Relaxed structures from a DFT study of these cases:
- MoCl5 adsorbed on a full inhibitor layer of C6H6 (bound by C6H6 → C6H5* + ½ H2; 2.7 per nm²) on bare W(110)
- the reaction MoCl5 → MoCl4* + Cl* at a full inhibitor layer of C6H6 (bound by C6H6 → C6H5* + ½ H2; 2.7 per nm²) on bare W(110)
- the reaction MoCl5 → MoCl5* (between the inhibitors) at a full inhibitor layer of C6H6 (bound by C6H6 → C6H5* + ½ H2; 2.7 per nm²) on bare W(110)
- MoCl5 adsorbed on a full inhibitor layer of C6H6 (bound by C6H6 → C6H5* + ½ H2; 2.7 per nm²), less one molecule per cell, on bare W(110)
- the reaction MoCl5 → MoCl4* + Cl* at a full inhibitor layer of C6H6 (bound by C6H6 → C6H5* + ½ H2; 2.7 per nm²), less one molecule per cell, on bare W(110)

They can include metastable forms and reference structures, such as a clean host or a free molecule. Learned potentials proposed many of the starting structures, and made any amorphous part.

A slab (C24Cl5H20MoW84, net moment 1.9 μB), relaxed in r2SCAN+rVV10 with the first 42 atoms held:
134
Lattice="12.9382 0 0 -5.9863 11.47 0 0 0 27.5" pbc="T T F"
W 3.862 0.273 6
W 11.586 0.819 6
W 6.373 1.365 6
W 1.159 1.912 6
W 8.883 2.458 6
W 3.669 3.004 6
W -1.545 3.55 6
W 6.179 4.096 6
W 0.965 4.643 6
W 8.69 5.189 6
W 3.476 5.735 6
W -1.738 6.281 6
W 5.986 6.827 6
W 0.772 7.374 6
W 8.497 7.92 6
W 3.283 8.466 6
W -1.931 9.012 6
W 5.793 9.558 6
W 0.579 10.104 6
W -4.635 10.651 6
W 3.09 11.197 6
W 0 0 8.235
W 7.724 0.546 8.235
W 2.51 1.092 8.235
W 10.235 1.639 8.235
W 5.021 2.185 8.235
W -0.193 2.731 8.235
W 7.531 3.277 8.235
W 2.317 3.823 8.235
W 10.042 4.37 8.235
W 4.828 4.916 8.235
W -0.386 5.462 8.235
W 7.338 6.008 8.235
W 2.124 6.554 8.235
W -3.09 7.101 8.235
W 4.635 7.647 8.235
W -0.579 8.193 8.235
W 7.145 8.739 8.235
W 1.931 9.285 8.235
W -3.283 9.832 8.235
W 4.441 10.378 8.235
W -0.772 10.924 8.235
W 6.385 1.332 10.441
W 1.193 1.933 10.432
W 8.672 5.185 10.447
W 3.86 0.284 10.453
W 11.586 0.806 10.47
W 8.883 2.463 10.488
W 3.684 3.014 10.47
W -1.557 3.531 10.468
W 6.169 4.065 10.452
W 0.946 4.655 10.46
W 3.454 5.735 10.505
W -1.748 6.282 10.496
W 5.991 6.819 10.481
W 0.784 7.38 10.486
W 8.506 7.919 10.46
W 3.299 8.463 10.48
W -1.93 9.031 10.477
W 5.803 9.548 10.476
W 0.595 10.1 10.475
W -4.631 10.635 10.48
W 3.09 11.181 10.495
W 0.029 0.102 12.623
W 2.466 1.101 12.601
W 5.069 2.167 12.647
W -0.203 2.731 12.639
W 7.502 3.26 12.627
W -0.448 5.509 12.602
W 7.317 6.002 12.552
W -3.115 7.121 12.593
W -3.274 9.84 12.642
W 7.741 0.595 12.722
W 10.193 1.588 12.733
W 2.224 3.832 12.744
W 4.832 4.92 12.721
W 2.103 6.559 12.674
W 4.628 7.607 12.696
W 1.908 9.277 12.695
W -0.786 10.927 12.671
W 9.956 4.42 12.767
W -0.632 8.16 12.785
W 7.2 8.696 12.776
W 4.493 10.325 12.777
C -1.518 2.949 14.266
C 4.245 3.214 14.261
C 6.425 10.415 14.253
C 0.985 10.92 14.328
C 2.891 2.721 14.567
C -1.769 4.346 14.642
C 8.837 3.639 14.706
H 2.731 1.652 14.832
C 2.304 5.07 14.759
C 5.963 7.816 14.781
C 4.778 8.706 14.78
C 1.725 9.748 14.831
C 7.546 9.653 14.826
C 5.062 10.141 14.816
C -0.411 11.002 14.803
C 10.577 1.92 14.886
C 4.683 4.454 14.913
H -0.935 5.009 14.936
C -1.13 9.774 14.925
C 9.209 2.219 14.962
C 1.915 3.679 14.96
H 7.818 3.907 15.009
C 9.827 4.686 14.987
C 3.705 5.453 15.017
C -0.433 8.506 14.998
C 1.009 8.545 15.033
H 1.555 5.773 15.116
H 5.817 6.78 15.062
C 7.272 8.31 15.104
H -4.506 10.155 15.21
H 5.203 0.42 15.302
H -2.137 9.803 15.337
H 2.681 9.9 15.312
H 11.033 1.078 15.381
H 0.989 3.401 15.442
H 3.922 8.359 15.354
H 8.516 1.59 15.512
H 5.607 4.501 15.476
H 9.558 5.617 15.474
H -0.931 7.697 15.523
H 1.522 7.708 15.497
H 3.882 6.342 15.61
H 7.992 7.655 15.581
H 4.732 10.713 15.681
Cl 0.522 1.091 16.687
Cl 4.453 1.831 17.409
Cl -3.177 10.453 17.609
Mo 2.333 1.304 18.078
Cl 1.855 3.619 18.287
Cl 2.024 0.888 20.249

A slab (C24Cl5H20MoW84, net moment 1.6 μB), relaxed in r2SCAN+rVV10 with the first 42 atoms held:
134
Lattice="12.9382 0 0 -5.9863 11.47 0 0 0 27.5" pbc="T T F"
W 3.862 0.273 6
W 11.586 0.819 6
W 6.373 1.365 6
W 1.159 1.912 6
W 8.883 2.458 6
W 3.669 3.004 6
W -1.545 3.55 6
W 6.179 4.096 6
W 0.965 4.643 6
W 8.69 5.189 6
W 3.476 5.735 6
W -1.738 6.281 6
W 5.986 6.827 6
W 0.772 7.374 6
W 8.497 7.92 6
W 3.283 8.466 6
W -1.931 9.012 6
W 5.793 9.558 6
W 0.579 10.104 6
W -4.635 10.651 6
W 3.09 11.197 6
W 0 0 8.235
W 7.724 0.546 8.235
W 2.51 1.092 8.235
W 10.235 1.639 8.235
W 5.021 2.185 8.235
W -0.193 2.731 8.235
W 7.531 3.277 8.235
W 2.317 3.823 8.235
W 10.042 4.37 8.235
W 4.828 4.916 8.235
W -0.386 5.462 8.235
W 7.338 6.008 8.235
W 2.124 6.554 8.235
W -3.09 7.101 8.235
W 4.635 7.647 8.235
W -0.579 8.193 8.235
W 7.145 8.739 8.235
W 1.931 9.285 8.235
W -3.283 9.832 8.235
W 4.441 10.378 8.235
W -0.772 10.924 8.235
W 6.381 1.328 10.443
W 3.877 0.281 10.464
W 11.601 0.827 10.473
W 1.187 1.925 10.454
W 8.89 2.479 10.472
W 3.684 3.007 10.477
W -1.564 3.529 10.483
W 6.171 4.087 10.454
W 0.947 4.644 10.461
W 8.677 5.195 10.454
W 3.439 5.716 10.484
W -1.746 6.271 10.486
W 5.989 6.825 10.489
W 0.778 7.37 10.474
W 8.48 7.912 10.486
W 3.286 8.446 10.457
W -1.92 9.02 10.478
W 5.794 9.554 10.482
W 0.593 10.102 10.48
W -4.653 10.636 10.482
W 3.114 11.193 10.495
W 7.748 0.575 12.648
W 2.465 1.077 12.591
W 7.501 3.251 12.607
W -0.451 5.452 12.621
W 2.108 6.522 12.642
W 4.593 7.613 12.564
W -3.255 9.897 12.557
W 4.446 10.339 12.628
W 6.947 11.466 12.638
W 5.057 2.155 12.652
W -0.172 2.701 12.653
W 9.957 4.487 12.748
W 4.81 4.902 12.695
W 7.276 5.977 12.689
W -3.141 7.121 12.663
W -0.572 8.133 12.672
W 1.948 9.261 12.717
W 10.209 1.61 12.787
W 2.239 3.81 12.794
W -0.804 10.914 12.813
W 7.099 8.775 12.878
C 4.255 3.244 14.277
C 1.067 11.067 14.331
C -1.261 2.586 14.359
C 9.028 3.146 14.418
C -1.545 4.061 14.379
Cl -3.765 8.677 14.596
C 6.443 10.202 14.589
C 2.913 2.786 14.678
H 7.953 3.341 14.69
H 4.483 9.23 14.732
C 2.36 5.16 14.751
Cl 6.599 7.071 14.766
C -0.696 9.097 14.775
C 1.668 9.787 14.802
C 9.922 4.3 14.921
C 4.729 4.505 14.87
C 3.781 5.541 14.931
C 0.714 8.721 14.859
C 10.826 1.631 14.999
H 2.757 1.739 14.981
C 9.441 1.846 14.96
C 1.964 3.784 15.03
H -0.875 4.695 14.981
H -4.617 11.202 15.001
C -0.193 11.461 14.962
H 1.624 5.893 15.086
H -1.388 8.307 15.061
C -1.118 10.434 15.148
H 5.632 1.003 15.317
C 5.232 9.845 15.255
H 11.221 0.716 15.396
H 5.683 4.565 15.38
H 0.936 7.799 15.384
C -5.591 10.937 15.402
H 8.722 1.22 15.471
H 1.015 3.549 15.492
Mo 8.901 6.295 15.458
H 4.004 6.465 15.454
H 2.508 9.814 15.485
H -2.063 10.57 15.658
H 10.05 4.172 15.994
Cl -1.86 6.472 16.461
C 4.999 10.102 16.598
Cl 7.684 4.653 16.723
C -5.842 11.245 16.738
H 4.093 9.736 17.067
H 0.897 0.306 17.309
Cl 8.288 7.704 17.35
C 5.941 10.796 17.355
H 5.778 10.966 18.412

A slab (C24Cl5H20MoW84, net moment 1.2 μB), relaxed in r2SCAN+rVV10 with the first 42 atoms held:
134
Lattice="12.9382 0 0 -5.9863 11.47 0 0 0 27.5" pbc="T T F"
W 3.862 0.273 6
W 11.586 0.819 6
W 6.373 1.365 6
W 1.159 1.912 6
W 8.883 2.458 6
W 3.669 3.004 6
W -1.545 3.55 6
W 6.179 4.096 6
W 0.965 4.643 6
W 8.69 5.189 6
W 3.476 5.735 6
W -1.738 6.281 6
W 5.986 6.827 6
W 0.772 7.374 6
W 8.497 7.92 6
W 3.283 8.466 6
W -1.931 9.012 6
W 5.793 9.558 6
W 0.579 10.104 6
W -4.635 10.651 6
W 3.09 11.197 6
W 0 0 8.235
W 7.724 0.546 8.235
W 2.51 1.092 8.235
W 10.235 1.639 8.235
W 5.021 2.185 8.235
W -0.193 2.731 8.235
W 7.531 3.277 8.235
W 2.317 3.823 8.235
W 10.042 4.37 8.235
W 4.828 4.916 8.235
W -0.386 5.462 8.235
W 7.338 6.008 8.235
W 2.124 6.554 8.235
W -3.09 7.101 8.235
W 4.635 7.647 8.235
W -0.579 8.193 8.235
W 7.145 8.739 8.235
W 1.931 9.285 8.235
W -3.283 9.832 8.235
W 4.441 10.378 8.235
W -0.772 10.924 8.235
W 6.374 1.327 10.421
W 0.959 4.637 10.446
W 3.265 8.444 10.435
W 3.868 0.273 10.476
W 11.604 0.829 10.47
W 1.179 1.922 10.466
W 8.885 2.483 10.454
W 3.684 3.004 10.467
W -1.556 3.524 10.48
W 6.18 4.091 10.457
W 8.693 5.204 10.459
W 3.453 5.725 10.488
W -1.739 6.279 10.491
W 5.991 6.83 10.494
W 0.767 7.372 10.5
W 8.467 7.933 10.465
W -1.922 9.026 10.505
W 5.784 9.553 10.487
W 0.581 10.091 10.496
W -4.652 10.64 10.497
W 3.113 11.181 10.468
W 7.715 0.587 12.59
W 2.469 1.07 12.594
W 5.07 2.165 12.63
W 7.518 3.273 12.585
W -0.416 5.401 12.595
W 2.17 6.537 12.63
W -3.162 7.125 12.647
W 4.618 7.595 12.617
W -3.274 9.886 12.62
W 4.419 10.337 12.577
W 10.168 1.576 12.74
W -0.185 2.705 12.67
W 4.821 4.881 12.683
W 7.306 5.979 12.686
W 1.939 9.245 12.731
W 6.927 11.467 12.687
W 2.244 3.806 12.788
W 9.972 4.436 12.76
W -0.545 8.151 12.8
W -0.829 10.927 12.837
W 7.115 8.86 12.868
C 11.685 2.166 14.336
C 4.271 3.235 14.254
C 1.02 11.287 14.329
C 9.104 3.1 14.549
Cl 6.205 7.295 14.519
C 2.938 2.742 14.636
C -1.406 3.628 14.556
Cl -3.906 8.679 14.716
C 6.532 10.28 14.697
H 8.088 3.429 14.846
C 2.356 5.104 14.772
Cl -0.744 6.453 14.793
C 1.659 10.036 14.793
C 5.763 0.259 14.927
C 10.717 1.295 14.928
H 2.806 1.688 14.933
C 9.386 1.723 14.944
C 10.161 4.089 14.877
C 4.731 4.48 14.889
C 0.71 8.979 14.947
H 4.615 9.263 14.917
C -0.708 9.359 14.892
C 1.971 3.718 15.011
C 3.763 5.481 14.993
H -4.57 11.373 15.019
H 1.626 5.835 15.116
Mo -3.249 6.231 15.101
H 5.59 1.295 15.198
H -0.675 4.096 15.209
C -1.143 10.71 15.174
H 10.952 0.324 15.31
H -1.416 8.65 15.292
H 8.606 1.15 15.421
H 5.698 4.565 15.369
C 5.397 9.827 15.429
H 1.043 3.451 15.498
H 3.964 6.409 15.515
H 0.973 8.101 15.524
H 2.516 10.095 15.459
C -5.502 11.045 15.472
H -2.095 10.854 15.672
H 10.094 4.513 15.931
Cl 7.78 5.501 16.336
C 5.232 10.036 16.789
C -5.71 11.351 16.816
Cl -2.492 7.174 17.205
H 1.004 0.491 17.34
H 4.372 9.609 17.293
C 6.147 10.814 17.495
H 6.021 10.987 18.556

A slab (C18Cl5H15MoW84, net moment 0.7 μB), relaxed in r2SCAN+rVV10 with the first 42 atoms held:
123
Lattice="12.9382 0 0 -5.9863 11.47 0 0 0 25" pbc="T T F"
W 3.862 0.273 6
W 11.586 0.819 6
W 6.373 1.365 6
W 1.159 1.912 6
W 8.883 2.458 6
W 3.669 3.004 6
W -1.545 3.55 6
W 6.179 4.096 6
W 0.965 4.643 6
W 8.69 5.189 6
W 3.476 5.735 6
W -1.738 6.281 6
W 5.986 6.827 6
W 0.772 7.374 6
W 8.497 7.92 6
W 3.283 8.466 6
W -1.931 9.012 6
W 5.793 9.558 6
W 0.579 10.104 6
W -4.635 10.651 6
W 3.09 11.197 6
W 0 0 8.235
W 7.724 0.546 8.235
W 2.51 1.092 8.235
W 10.235 1.639 8.235
W 5.021 2.185 8.235
W -0.193 2.731 8.235
W 7.531 3.277 8.235
W 2.317 3.823 8.235
W 10.042 4.37 8.235
W 4.828 4.916 8.235
W -0.386 5.462 8.235
W 7.338 6.008 8.235
W 2.124 6.554 8.235
W -3.09 7.101 8.235
W 4.635 7.647 8.235
W -0.579 8.193 8.235
W 7.145 8.739 8.235
W 1.931 9.285 8.235
W -3.283 9.832 8.235
W 4.441 10.378 8.235
W -0.772 10.924 8.235
W 8.684 5.189 10.441
W 8.517 7.914 10.432
W 3.863 0.274 10.47
W 11.591 0.814 10.47
W 6.384 1.332 10.453
W 1.188 1.915 10.451
W 8.886 2.477 10.487
W 3.678 3.006 10.48
W -1.548 3.536 10.473
W 6.176 4.065 10.451
W 0.953 4.651 10.464
W 3.439 5.727 10.486
W -1.737 6.279 10.496
W 5.965 6.802 10.451
W 0.782 7.383 10.49
W 3.293 8.47 10.477
W -1.925 9.03 10.493
W 5.791 9.574 10.475
W 0.594 10.108 10.479
W -4.632 10.639 10.474
W 3.103 11.191 10.511
W 2.488 1.098 12.594
W -0.206 2.76 12.619
W 7.513 3.272 12.627
W -0.437 5.521 12.615
W 7.277 6.004 12.557
W -3.146 7.145 12.638
W 4.609 7.595 12.618
W 7.125 8.696 12.558
W 0.024 0.013 12.7
W 7.777 0.61 12.702
W 10.222 1.623 12.727
W 5.067 2.178 12.671
W 4.819 4.91 12.687
W 2.131 6.548 12.654
W 1.919 9.28 12.724
W -3.261 9.85 12.668
W -0.803 10.934 12.705
W 2.231 3.821 12.789
W 9.957 4.463 12.772
W -0.587 8.158 12.751
W 4.491 10.372 12.779
C -1.542 3.008 14.246
C 4.347 3.298 14.305
C 1.055 10.948 14.317
C -1.785 4.395 14.65
C 3.012 2.815 14.7
C 8.815 3.707 14.716
C 2.378 5.166 14.742
Cl 6.427 7.335 14.721
Cl -3.651 8.57 14.795
C 1.672 9.695 14.823
C 10.549 1.979 14.876
C 4.776 4.588 14.87
H -0.946 5.064 14.926
C 3.784 5.595 14.912
Mo 6.981 9.763 14.852
C -0.266 11.221 14.888
H 2.903 1.785 15.044
C 9.182 2.286 14.956
C 2.026 3.781 15.03
H 7.805 3.986 15.029
C 9.817 4.743 14.995
C 0.795 8.585 14.982
C -0.622 8.779 15.007
Cl 0.63 0.621 15.084
H 1.624 5.875 15.079
C -1.108 10.137 15.14
H 5.462 0.745 15.234
Cl 4.687 10.22 15.274
H 10.984 1.144 15.404
H 5.715 4.707 15.393
H 3.971 6.532 15.425
H 1.186 7.677 15.423
H -1.229 7.99 15.437
H 2.559 9.733 15.433
H 8.496 1.65 15.506
H 1.089 3.518 15.503
H 9.546 5.678 15.47
H -2.062 10.305 15.622
Cl 7.407 9.49 17.22

A slab (C18Cl5H15MoW84, net moment 0.9 μB), relaxed in r2SCAN+rVV10 with the first 42 atoms held:
123
Lattice="12.9382 0 0 -5.9863 11.47 0 0 0 25" pbc="T T F"
W 3.862 0.273 6
W 11.586 0.819 6
W 6.373 1.365 6
W 1.159 1.912 6
W 8.883 2.458 6
W 3.669 3.004 6
W -1.545 3.55 6
W 6.179 4.096 6
W 0.965 4.643 6
W 8.69 5.189 6
W 3.476 5.735 6
W -1.738 6.281 6
W 5.986 6.827 6
W 0.772 7.374 6
W 8.497 7.92 6
W 3.283 8.466 6
W -1.931 9.012 6
W 5.793 9.558 6
W 0.579 10.104 6
W -4.635 10.651 6
W 3.09 11.197 6
W 0 0 8.235
W 7.724 0.546 8.235
W 2.51 1.092 8.235
W 10.235 1.639 8.235
W 5.021 2.185 8.235
W -0.193 2.731 8.235
W 7.531 3.277 8.235
W 2.317 3.823 8.235
W 10.042 4.37 8.235
W 4.828 4.916 8.235
W -0.386 5.462 8.235
W 7.338 6.008 8.235
W 2.124 6.554 8.235
W -3.09 7.101 8.235
W 4.635 7.647 8.235
W -0.579 8.193 8.235
W 7.145 8.739 8.235
W 1.931 9.285 8.235
W -3.283 9.832 8.235
W 4.441 10.378 8.235
W -0.772 10.924 8.235
W 6.382 1.342 10.429
W 0.956 4.642 10.45
W 5.762 9.558 10.429
W 3.865 0.267 10.472
W 11.598 0.823 10.46
W 1.193 1.921 10.451
W 8.888 2.49 10.472
W 3.692 3.007 10.482
W -1.557 3.533 10.474
W 6.189 4.092 10.473
W 8.689 5.223 10.501
W 3.453 5.717 10.49
W -1.747 6.27 10.496
W 5.978 6.816 10.486
W 0.78 7.384 10.481
W 8.505 7.918 10.468
W 3.274 8.446 10.462
W -1.931 9.006 10.492
W 0.585 10.101 10.492
W -4.633 10.653 10.466
W 3.082 11.184 10.481
W -0.005 0.049 12.578
W 2.461 1.088 12.616
W 7.504 3.285 12.603
W -0.407 5.466 12.562
W 2.129 6.519 12.634
W 4.623 7.586 12.605
W 7.104 8.742 12.597
W 4.447 10.307 12.589
W 7.768 0.632 12.654
W 10.216 1.589 12.706
W 5.055 2.147 12.655
W -0.182 2.713 12.658
W 4.85 4.916 12.719
W -0.564 8.173 12.702
W -3.313 9.874 12.694
W -0.756 10.904 12.714
W 2.232 3.819 12.791
W 10.014 4.378 12.806
W 7.337 6.103 12.772
W -3.06 7.147 12.773
W 1.991 9.232 12.791
C -1.444 2.775 14.335
C 4.211 3.192 14.285
C 1.293 10.993 14.314
Cl 6.21 10.175 14.604
C 2.857 2.814 14.708
C 8.862 3.294 14.662
C 2.434 5.216 14.711
C -1.807 4.124 14.797
C 0.46 8.494 14.835
C -0.1 10.897 14.803
C 10.674 1.68 14.87
C 9.283 1.901 14.896
H 7.803 3.503 14.904
C 4.755 4.427 14.862
C 3.88 5.538 14.89
Mo 8.255 8.359 14.896
C -0.541 9.544 14.905
C 2.281 10.09 14.901
H 2.638 1.789 15.029
C 1.965 3.868 15.031
H 1.735 5.991 15.038
C 9.764 4.347 15.06
H 0.132 7.498 15.124
C 1.851 8.778 15.128
Cl -3.529 10.506 15.087
H -1.044 4.809 15.173
Cl 7.172 6.219 15.24
Cl -2.615 7.258 15.228
H 3.253 10.446 15.232
H 11.133 0.814 15.324
H 8.599 1.242 15.414
H 5.683 4.411 15.408
H 4.162 6.437 15.436
H -1.463 9.315 15.413
H 5.478 0.195 15.451
H 1.008 3.693 15.504
H 9.381 5.22 15.553
H 2.467 8.04 15.627
Cl 7.758 8.675 17.226

A slab (C18Cl5H15MoW84, net moment 0.9 μB), relaxed in r2SCAN+rVV10 with the first 42 atoms held:
123
Lattice="12.9382 0 0 -5.9863 11.47 0 0 0 25" pbc="T T F"
W 3.862 0.273 6
W 11.586 0.819 6
W 6.373 1.365 6
W 1.159 1.912 6
W 8.883 2.458 6
W 3.669 3.004 6
W -1.545 3.55 6
W 6.179 4.096 6
W 0.965 4.643 6
W 8.69 5.189 6
W 3.476 5.735 6
W -1.738 6.281 6
W 5.986 6.827 6
W 0.772 7.374 6
W 8.497 7.92 6
W 3.283 8.466 6
W -1.931 9.012 6
W 5.793 9.558 6
W 0.579 10.104 6
W -4.635 10.651 6
W 3.09 11.197 6
W 0 0 8.235
W 7.724 0.546 8.235
W 2.51 1.092 8.235
W 10.235 1.639 8.235
W 5.021 2.185 8.235
W -0.193 2.731 8.235
W 7.531 3.277 8.235
W 2.317 3.823 8.235
W 10.042 4.37 8.235
W 4.828 4.916 8.235
W -0.386 5.462 8.235
W 7.338 6.008 8.235
W 2.124 6.554 8.235
W -3.09 7.101 8.235
W 4.635 7.647 8.235
W -0.579 8.193 8.235
W 7.145 8.739 8.235
W 1.931 9.285 8.235
W -3.283 9.832 8.235
W 4.441 10.378 8.235
W -0.772 10.924 8.235
W 6.39 1.335 10.448
W 1.175 1.902 10.439
W 8.675 5.185 10.439
W 8.522 7.91 10.428
W 3.864 0.283 10.454
W 11.585 0.801 10.485
W 8.884 2.469 10.49
W 3.67 3.008 10.476
W -1.549 3.531 10.472
W 6.161 4.074 10.477
W 0.951 4.647 10.459
W 3.468 5.738 10.509
W -1.734 6.27 10.479
W 5.977 6.824 10.47
W 0.791 7.377 10.479
W 3.308 8.479 10.488
W -1.927 9.024 10.47
W 5.785 9.558 10.477
W 0.59 10.106 10.468
W -4.629 10.646 10.474
W 3.092 11.189 10.509
W 7.284 5.983 12.536
W 2.485 1.078 12.61
W -0.194 2.722 12.608
W 7.51 3.259 12.647
W -0.401 5.508 12.627
W 2.121 6.556 12.618
W -3.148 7.119 12.597
W 7.142 8.705 12.613
W -3.253 9.87 12.618
W 7.749 0.578 12.723
W 10.205 1.646 12.736
W 5.081 2.188 12.662
W 2.269 3.81 12.688
W 4.811 4.903 12.701
W -0.617 8.131 12.732
W 1.87 9.269 12.71
W -0.805 10.939 12.676
W -5.976 11.451 12.723
W 9.96 4.461 12.755
W 4.656 7.652 12.785
W 4.433 10.411 12.781
C -1.495 3.077 14.229
C 4.194 3.229 14.283
C 1.003 10.849 14.335
C 2.856 2.609 14.46
H 2.829 1.459 14.575
C -1.741 4.475 14.592
Cl -4.078 8.515 14.587
C 8.866 3.749 14.723
C 1.567 9.552 14.813
C -0.356 11.101 14.846
C 10.627 2.071 14.908
H -0.894 5.146 14.86
C 0.682 8.446 14.946
Mo 6.209 9.373 14.919
C 9.27 2.352 15.03
H 7.854 4.019 15.041
C 9.855 4.816 14.955
C -0.734 8.638 14.958
C -1.227 10.004 15.01
Cl 0.43 0.035 15.179
H 5.363 0.603 15.246
C 4.61 4.207 15.25
Cl 4.682 7.479 15.208
Cl 4.278 10.611 15.243
C 1.935 3.288 15.327
H 5.662 4.454 15.35
H 1.077 7.508 15.332
H 11.107 1.252 15.415
H 9.585 5.748 15.437
H -1.352 7.864 15.401
H 2.471 9.512 15.397
H -2.204 10.174 15.449
H 0.939 2.877 15.454
H 8.599 1.715 15.597
C 2.37 4.32 16.16
C 3.705 4.714 16.182
H 1.665 4.759 16.856
H 4.044 5.42 16.93
Cl 6.816 8.905 17.185
